Relaxed point defects in La3Sc5O12 (Ia-3d)

Each is one defect in a periodic cell, named by the atoms that it adds and removes. Nearby atoms may have rearranged, and its site needn't be the most stable one. Unless it was free, the lattice is the bulk crystal's, which may come from another functional.

Pt in place of one Sc atom (La12O48PtSc19, charge +1), loosely relaxed in r2SCAN:
80
Lattice="6.5796 6.5796 -6.5796 6.5796 6.5796 6.5796 6.5796 -6.5796 -6.5796" pbc="T T T"
Pt 13.158 0 -13.153
O 12.815 0.691 -11.267
Sc 11.516 -0.011 -9.909
O 14.463 2.56 -9.519
O 10.24 1.306 -9.174
Sc 13.155 3.288 -8.219
O 9.143 3.632 -7.898
O 8.563 -0.328 -7.306
O 7.268 -4.687 -6.929
O 12.439 1.981 -6.915
O 13.89 4.606 -6.936
Sc 9.867 -1.634 -6.586
La 9.885 1.653 -6.58
Sc 9.835 4.928 -6.593
La 16.424 4.926 -6.58
O 7.274 1.997 -6.227
O 11.186 -0.353 -5.853
O 8.475 6.231 -5.897
O 15.156 6.937 -5.891
O 9.139 -2.937 -5.281
O 15.728 2.945 -5.272
O 10.569 3.661 -5.27
La 6.581 -3.264 -4.924
Sc 6.592 3.327 -4.931
La 13.158 3.298 -4.938
O 6.935 -0.727 -4.608
O 13.521 0.694 -4.587
O 12.826 5.855 -4.599
O 9.524 1.304 -4.014
O 16.794 5.265 -4.016
O 10.219 7.881 -4.02
O 5.272 2.592 -3.661
O 7.899 4.013 -3.635
O 14.469 9.145 -3.638
Sc 3.292 -3.291 -3.292
La 4.936 -0.001 -3.298
Sc 8.217 0.005 -3.288
La 11.511 0.002 -3.319
Sc 3.293 3.291 -3.29
Sc 9.872 3.288 -3.292
La 8.227 6.582 -3.267
Sc 11.521 6.574 -3.295
La 14.805 6.577 -3.288
O 5.274 -2.567 -2.946
O 11.846 2.566 -2.949
O 14.469 3.986 -2.922
O 9.522 -1.301 -2.562
O 2.949 1.317 -2.565
O 10.214 5.274 -2.571
O 6.914 0.725 -1.983
O 6.224 5.885 -1.995
O 12.805 7.307 -1.977
La 13.159 9.844 -1.663
La 6.581 3.283 -1.65
Sc 13.149 3.253 -1.649
O 9.172 2.919 -1.312
O 4.011 3.636 -1.306
O 10.6 9.52 -1.306
O 4.586 -0.357 -0.695
O 11.268 0.345 -0.691
O 8.558 6.934 -0.73
O 12.467 4.585 -0.358
Sc 6.579 0 0
Sc 9.91 1.648 0.007
La 3.318 1.651 0.004
La 9.862 4.929 -0.001
Sc 6.582 6.58 -0.002
Sc 13.158 6.58 -0.002
Sc 9.873 8.222 0.004
O 7.304 4.597 0.333
O 12.475 11.263 0.343
O 5.853 1.976 0.354
O 11.176 6.913 0.722
O 10.595 2.945 1.315
Sc 6.586 3.292 1.64
O 9.502 5.27 2.591
O 5.276 4.023 2.936
Sc 3.291 3.291 3.287
Sc 8.232 6.589 3.326
O 6.928 5.895 4.687

Pt in place of one Sc atom (La12O48PtSc19, charge +3, atomic moments summing to 1.8 μB), loosely relaxed in r2SCAN:
80
Lattice="6.5796 6.5796 -6.5796 6.5796 6.5796 6.5796 6.5796 -6.5796 -6.5796" pbc="T T T"
O 12.793 0.637 -11.341
Sc 11.493 -0.014 -9.889
O 14.453 2.55 -9.533
O 10.243 1.312 -9.168
Sc 13.151 3.275 -8.218
O 9.137 3.652 -7.901
O 8.562 -0.325 -7.311
O 7.223 -4.752 -6.937
O 12.433 1.978 -6.908
O 13.895 4.602 -6.941
Sc 9.858 -1.633 -6.589
La 9.881 1.65 -6.589
Sc 9.857 4.915 -6.592
La 16.344 4.916 -6.58
O 7.27 1.998 -6.224
O 8.403 6.215 -5.941
O 15.154 6.942 -5.896
O 11.187 -0.358 -5.84
O 9.133 -2.948 -5.288
O 15.729 2.95 -5.28
O 10.575 3.661 -5.269
La 6.587 -3.188 -4.913
Sc 6.593 3.309 -4.918
La 13.153 3.3 -4.936
O 6.94 -0.733 -4.604
O 13.525 0.686 -4.585
O 12.831 5.85 -4.601
O 9.531 1.3 -4.015
O 16.81 5.259 -4.029
O 10.201 7.868 -4.03
O 5.272 2.589 -3.661
O 7.903 4.026 -3.652
O 14.464 9.146 -3.633
La 11.493 -0.004 -3.391
Sc 3.293 -3.289 -3.292
La 4.933 0.006 -3.298
Sc 8.218 0.009 -3.277
Sc 3.292 3.291 -3.291
Sc 9.872 3.29 -3.29
Sc 11.522 6.571 -3.305
La 14.809 6.573 -3.288
La 8.24 6.583 -3.186
O 5.281 -2.567 -2.953
O 11.84 2.553 -2.931
O 14.47 3.99 -2.921
O 9.536 -1.29 -2.551
O 2.933 1.322 -2.554
O 10.207 5.281 -2.568
O 6.908 0.731 -1.981
O 6.216 5.893 -1.996
O 12.802 7.313 -1.981
Sc 13.148 3.271 -1.664
La 13.156 9.768 -1.676
La 6.588 3.282 -1.647
O 9.165 2.918 -1.314
O 4.012 3.631 -1.301
O 10.608 9.533 -1.294
O 4.584 -0.359 -0.688
O 8.557 6.939 -0.74
O 11.339 0.363 -0.642
O 12.474 4.584 -0.361
Sc 6.579 0 -0.001
La 3.392 1.668 0.002
Sc 9.885 1.664 0.008
La 9.865 4.928 0.006
Sc 6.582 6.579 -0.002
Sc 13.16 6.581 -0.002
Sc 9.884 8.218 0.006
O 7.311 4.601 0.326
O 5.845 1.98 0.358
O 12.519 11.328 0.353
O 11.179 6.908 0.726
O 10.606 2.926 1.317
Sc 6.59 3.304 1.636
O 9.501 5.268 2.583
O 5.287 4.031 2.948
Sc 3.291 3.29 3.288
Sc 8.252 6.593 3.305
O 6.949 5.94 4.752
Pt 6.582 6.577 6.574

Pt in place of one Sc atom (La12O48PtSc19, charge -1), loosely relaxed in r2SCAN:
80
Lattice="6.5796 6.5796 -6.5796 6.5796 6.5796 6.5796 6.5796 -6.5796 -6.5796" pbc="T T T"
O 12.826 0.698 -11.185
Sc 11.545 -0.008 -9.858
Sc 9.905 3.28 -9.871
O 14.509 2.625 -9.463
O 10.215 1.286 -9.157
Sc 13.186 3.33 -8.18
O 9.185 3.629 -7.877
O 8.597 -0.38 -7.249
O 7.269 -4.627 -6.966
O 12.47 1.953 -6.958
O 13.758 4.622 -6.761
Sc 9.925 -1.65 -6.604
La 9.866 1.623 -6.566
Sc 6.641 -0.025 -6.498
Sc 9.898 4.906 -6.535
La 16.363 4.967 -6.53
Sc 13.043 6.644 -6.493
O 7.369 1.985 -6.152
O 11.201 -0.329 -5.878
O 8.502 6.134 -5.909
O 15.103 6.893 -5.828
O 15.833 2.922 -5.397
O 9.083 -2.879 -5.32
O 10.637 3.592 -5.237
Sc 6.552 3.301 -4.956
La 6.579 -3.338 -4.92
La 13.1 3.167 -4.916
O 13.493 0.739 -4.606
O 6.951 -0.731 -4.529
O 12.598 6.395 -4.472
O 10.041 7.959 -4.318
O 16.832 5.262 -4.053
O 9.532 1.242 -3.973
O 5.272 2.545 -3.651
O 7.895 3.978 -3.691
O 14.524 9.215 -3.685
Sc 9.849 -3.275 -3.429
La 4.941 -0.01 -3.287
La 11.502 -0.018 -3.26
La 8.409 6.503 -3.276
La 14.722 6.574 -3.301
Sc 8.228 -0.023 -3.205
Sc 9.866 3.284 -3.235
Pt 11.628 7.597 -3.126
O 14.444 4.009 -3.041
O 5.297 -2.587 -2.915
O 11.855 2.551 -2.885
O 2.902 1.322 -2.654
O 9.491 -1.391 -2.461
O 10.049 5.114 -2.4
O 6.26 5.824 -1.976
O 6.905 0.689 -1.934
O 13.104 7.381 -1.814
O 10.802 8.986 -1.719
La 13.27 9.868 -1.664
La 6.587 3.29 -1.647
Sc 13.176 3.331 -1.65
O 3.959 3.653 -1.398
O 9.086 2.814 -1.294
O 4.55 -0.347 -0.743
O 11.141 0.327 -0.688
O 8.572 6.903 -0.664
O 12.493 4.594 -0.302
La 3.213 1.634 -0.101
La 9.904 4.894 -0.06
Sc 9.957 8.154 -0.095
Sc 6.594 6.534 -0.017
Sc 13.134 13.132 0.005
Sc 9.846 1.622 0.053
O 5.771 2.054 0.239
O 12.33 11.111 0.265
O 7.266 4.561 0.387
O 11.222 6.909 0.732
O 10.631 2.918 1.319
Sc 6.5 3.229 1.664
O 9.552 5.258 2.601
O 5.235 4.166 2.877
Sc 9.887 9.867 3.226
Sc 8.219 6.548 3.255
O 6.941 5.865 4.602

Pt in place of one Sc atom (La12O48PtSc19, charge -3), loosely relaxed in r2SCAN:
80
Lattice="6.5796 6.5796 -6.5796 6.5796 6.5796 6.5796 6.5796 -6.5796 -6.5796" pbc="T T T"
O 12.823 0.734 -11.187
Sc 9.88 -3.274 -9.859
Sc 11.531 0.009 -9.871
Sc 9.872 3.291 -9.838
O 14.47 2.595 -9.497
O 10.221 1.316 -9.136
Sc 13.15 3.28 -8.23
O 9.163 3.664 -7.866
O 8.529 -0.411 -7.296
O 7.237 -4.537 -6.963
O 13.924 4.601 -7.009
O 12.441 1.965 -6.944
Sc 9.882 -1.647 -6.603
Sc 13.157 0.016 -6.591
La 9.841 1.614 -6.593
La 16.449 4.955 -6.569
Sc 9.912 4.913 -6.508
O 7.351 1.982 -6.111
O 11.184 -0.356 -5.867
O 8.552 6.217 -5.906
O 15.163 6.956 -5.922
O 10.574 3.444 -5.354
O 9.108 -2.84 -5.268
O 15.756 2.954 -5.267
La 6.602 -3.277 -4.951
Sc 6.6 3.337 -4.923
La 13.136 3.325 -4.918
O 13.047 5.781 -4.751
O 6.915 -0.717 -4.573
O 13.529 0.705 -4.617
O 10.06 8.026 -4.173
O 9.526 1.285 -3.999
O 16.811 5.276 -3.992
O 7.947 4.019 -3.671
O 14.495 9.178 -3.672
O 5.294 2.6 -3.634
Pt 11.538 5.549 -3.451
La 4.94 0.008 -3.279
Sc 8.232 -0.003 -3.294
La 11.517 -0.01 -3.296
Sc 9.935 3.307 -3.27
La 8.41 6.625 -3.316
La 14.632 6.611 -3.24
O 5.264 -2.561 -2.937
O 11.842 2.388 -2.886
O 14.505 3.949 -2.905
O 9.529 -1.292 -2.554
O 2.977 1.314 -2.588
O 9.98 5.179 -2.24
O 6.92 0.741 -2.015
O 6.237 5.851 -1.978
O 13.003 7.521 -1.826
La 6.622 3.311 -1.656
Sc 13.056 3.399 -1.684
La 13.141 9.825 -1.648
O 9.108 2.858 -1.303
O 4.043 3.628 -1.304
O 10.579 9.545 -1.313
O 4.627 -0.389 -0.711
O 11.188 0.331 -0.701
O 8.531 6.988 -0.67
O 12.401 4.626 -0.259
Sc 6.62 0.006 -0.045
Sc 13.165 0.033 -0.01
Sc 9.908 1.652 0.009
Sc 13.142 6.624 -0.012
Sc 9.881 8.242 -0.005
La 3.327 1.636 0.075
La 9.847 4.943 0.069
O 5.885 1.978 0.315
O 12.439 11.196 0.343
O 7.295 4.6 0.364
O 11.17 6.962 0.77
O 10.595 2.94 1.349
Sc 6.57 3.27 1.641
O 9.509 5.275 2.619
O 5.269 4.007 2.92
Sc 3.289 3.272 3.26
Sc 8.224 6.611 3.308
O 6.931 5.899 4.603

Pt in place of one Sc atom (La12O48PtSc19, charge -2, atomic moments summing to 0.9 μB), loosely relaxed in r2SCAN:
80
Lattice="6.5796 6.5796 -6.5796 6.5796 6.5796 6.5796 6.5796 -6.5796 -6.5796" pbc="T T T"
O 12.835 0.723 -11.193
Sc 11.545 0.006 -9.871
Sc 9.875 3.281 -9.83
O 14.465 2.593 -9.486
O 10.251 1.317 -9.123
Sc 13.144 3.285 -8.217
O 9.18 3.641 -7.85
O 8.544 -0.344 -7.299
O 7.252 -4.562 -6.966
O 13.923 4.604 -6.993
O 12.417 1.995 -6.901
Sc 9.873 -1.627 -6.611
Sc 13.159 0.022 -6.58
La 9.864 1.656 -6.563
La 16.446 4.948 -6.582
Sc 9.909 4.94 -6.546
O 7.277 1.972 -6.245
O 11.175 -0.337 -5.866
O 8.56 6.219 -5.903
O 15.187 6.956 -5.927
O 9.094 -2.825 -5.276
O 15.754 2.951 -5.271
O 10.611 3.631 -5.231
La 6.585 -3.302 -4.933
Sc 6.598 3.299 -4.947
La 13.178 3.334 -4.917
O 13.089 5.806 -4.725
O 6.913 -0.708 -4.588
O 13.523 0.712 -4.599
O 10.037 8.028 -4.186
O 9.506 1.313 -4.034
O 16.816 5.275 -3.996
O 7.928 3.994 -3.677
O 5.295 2.588 -3.648
O 14.47 9.148 -3.618
La 4.938 0.002 -3.28
Sc 8.228 -0.005 -3.304
La 11.524 -0.007 -3.291
Sc 3.312 3.292 -3.283
Pt 11.669 5.737 -3.288
La 8.399 6.636 -3.304
La 14.718 6.6 -3.259
Sc 9.88 3.272 -3.238
O 5.261 -2.558 -2.928
O 11.825 2.446 -2.895
O 14.52 3.946 -2.9
O 9.536 -1.284 -2.567
O 2.972 1.306 -2.589
O 10.01 5.181 -2.276
O 6.93 0.735 -2.017
O 6.246 5.863 -1.969
O 12.791 7.26 -1.95
La 6.607 3.322 -1.659
Sc 13.08 3.377 -1.668
La 13.092 9.803 -1.674
O 9.103 2.869 -1.295
O 4.046 3.646 -1.31
O 10.599 9.538 -1.328
O 4.639 -0.362 -0.71
O 11.205 0.324 -0.72
O 8.531 6.994 -0.668
O 12.401 4.584 -0.243
Sc 0.016 0.011 -0.014
Sc 6.632 0.021 -0.043
Sc 9.927 1.647 -0.002
Sc 13.116 6.57 -0.02
Sc 9.889 8.24 -0.01
La 3.321 1.656 0.061
La 9.826 4.943 0.073
O 5.897 1.985 0.31
O 12.445 11.173 0.334
O 7.293 4.61 0.375
O 11.159 6.938 0.765
O 10.576 2.931 1.356
Sc 6.585 3.262 1.643
O 9.502 5.259 2.621
O 5.264 4 2.902
Sc 3.281 3.275 3.246
Sc 8.222 6.594 3.312
O 6.927 5.842 4.595

Pt in place of one Sc atom (La12O48PtSc19, atomic moments summing to 0.9 μB), loosely relaxed in r2SCAN:
80
Lattice="6.5796 6.5796 -6.5796 6.5796 6.5796 6.5796 6.5796 -6.5796 -6.5796" pbc="T T T"
O 12.828 0.702 -11.18
Sc 11.553 -0.004 -9.852
Sc 9.899 3.286 -9.871
O 14.519 2.633 -9.465
O 10.208 1.281 -9.156
Sc 13.186 3.335 -8.184
O 9.181 3.636 -7.873
O 8.578 -0.372 -7.278
O 7.272 -4.623 -6.965
O 12.466 1.958 -6.964
O 13.758 4.634 -6.764
Sc 9.91 -1.643 -6.612
La 9.869 1.63 -6.557
Sc 19.715 6.561 -6.568
Sc 6.634 -0.042 -6.485
Sc 9.894 4.914 -6.53
La 16.366 4.984 -6.511
O 7.342 1.98 -6.196
O 11.192 -0.335 -5.881
O 8.514 6.161 -5.893
O 15.096 6.897 -5.812
O 15.845 2.926 -5.404
O 9.098 -2.895 -5.321
O 10.638 3.601 -5.238
Sc 6.543 3.282 -4.96
La 6.57 -3.345 -4.914
La 13.102 3.159 -4.919
O 13.491 0.739 -4.601
O 6.954 -0.722 -4.535
O 12.577 6.37 -4.429
O 10.087 7.951 -4.264
O 9.528 1.244 -3.98
O 16.83 5.271 -4.04
O 7.885 3.971 -3.699
O 14.514 9.202 -3.678
O 5.268 2.535 -3.646
Sc 9.832 -3.226 -3.42
La 4.928 -0.014 -3.289
La 11.513 -0.008 -3.255
La 8.379 6.477 -3.265
La 14.785 6.563 -3.291
Sc 8.231 -0.017 -3.207
Sc 9.862 3.285 -3.237
Pt 11.638 7.518 -3.165
O 14.445 4.018 -3.044
O 5.291 -2.583 -2.914
O 11.852 2.551 -2.888
O 2.905 1.324 -2.634
O 9.496 -1.385 -2.459
O 10.039 5.118 -2.401
O 6.268 5.824 -1.976
O 6.905 0.683 -1.927
O 13.049 7.35 -1.86
O 10.816 8.901 -1.788
La 6.586 3.296 -1.653
Sc 13.175 3.332 -1.653
La 13.296 9.92 -1.671
O 3.957 3.652 -1.393
O 9.08 2.81 -1.297
O 4.563 -0.339 -0.719
O 11.142 0.334 -0.681
O 8.568 6.91 -0.663
O 12.494 4.591 -0.296
La 3.212 1.636 -0.114
La 9.894 4.891 -0.058
Sc 9.956 8.154 -0.106
Sc 6.484 0.079 0.043
Sc 6.59 6.545 -0.012
Sc 9.844 1.63 0.056
O 5.783 2.049 0.259
O 12.331 11.107 0.266
O 7.277 4.575 0.377
O 11.221 6.911 0.722
O 10.628 2.92 1.327
Sc 6.52 3.255 1.655
O 9.546 5.262 2.602
O 5.243 4.145 2.895
Sc 9.886 9.86 3.225
Sc 8.219 6.554 3.262
O 6.947 5.862 4.611

Pt in place of one Sc atom (La12O48PtSc19, charge +2, atomic moments summing to 0.9 μB), loosely relaxed in r2SCAN:
80
Lattice="6.5796 6.5796 -6.5796 6.5796 6.5796 6.5796 6.5796 -6.5796 -6.5796" pbc="T T T"
O 12.802 0.648 -11.328
Sc 11.499 -0.017 -9.902
O 14.457 2.548 -9.535
O 10.245 1.309 -9.173
Sc 13.154 3.281 -8.227
O 9.141 3.646 -7.9
O 8.566 -0.325 -7.308
O 7.255 -4.702 -6.928
O 12.438 1.982 -6.913
O 13.887 4.602 -6.944
Sc 9.866 -1.634 -6.587
La 9.882 1.656 -6.584
Sc 9.843 4.924 -6.59
La 16.384 4.91 -6.572
O 7.276 1.99 -6.221
O 8.433 6.227 -5.928
O 15.156 6.937 -5.896
O 11.187 -0.353 -5.842
O 9.141 -2.937 -5.28
O 15.725 2.941 -5.275
O 10.571 3.663 -5.27
La 6.589 -3.214 -4.928
Sc 6.595 3.321 -4.93
La 13.16 3.303 -4.934
O 6.941 -0.728 -4.606
O 13.523 0.686 -4.583
O 12.827 5.854 -4.599
O 9.53 1.301 -4.013
O 16.793 5.263 -4.014
O 10.207 7.875 -4.029
O 5.272 2.592 -3.664
O 7.899 4.017 -3.638
O 14.466 9.146 -3.634
La 11.499 0.007 -3.359
Sc 3.292 -3.289 -3.292
La 4.932 0.002 -3.299
Sc 8.223 0.004 -3.282
Sc 3.291 3.291 -3.291
Sc 9.872 3.29 -3.291
Sc 11.518 6.575 -3.301
La 14.804 6.577 -3.288
La 8.241 6.572 -3.225
O 5.277 -2.566 -2.953
O 11.843 2.561 -2.943
O 14.468 3.988 -2.918
O 9.534 -1.296 -2.553
O 2.948 1.318 -2.568
O 10.21 5.278 -2.569
O 6.912 0.725 -1.985
O 6.218 5.894 -1.999
O 12.8 7.31 -1.978
Sc 13.145 3.259 -1.651
La 13.157 9.791 -1.659
La 6.578 3.278 -1.646
O 9.17 2.917 -1.312
O 4.014 3.64 -1.306
O 10.602 9.519 -1.303
O 4.584 -0.357 -0.689
O 11.309 0.35 -0.657
O 8.556 6.935 -0.741
O 12.467 4.591 -0.362
Pt 0.001 -0.001 0
Sc 6.58 0 -0.001
La 3.356 1.668 -0.007
Sc 9.9 1.654 0.006
La 9.865 4.928 0.003
Sc 6.581 6.58 -0.002
Sc 13.16 6.58 -0.002
Sc 9.875 8.218 0.004
O 7.306 4.599 0.329
O 12.487 11.279 0.343
O 5.852 1.977 0.36
O 11.176 6.91 0.725
O 10.6 2.933 1.316
Sc 6.587 3.299 1.641
O 9.495 5.27 2.589
O 5.286 4.032 2.952
Sc 3.293 3.29 3.288
Sc 8.243 6.597 3.319
O 6.94 5.932 4.745
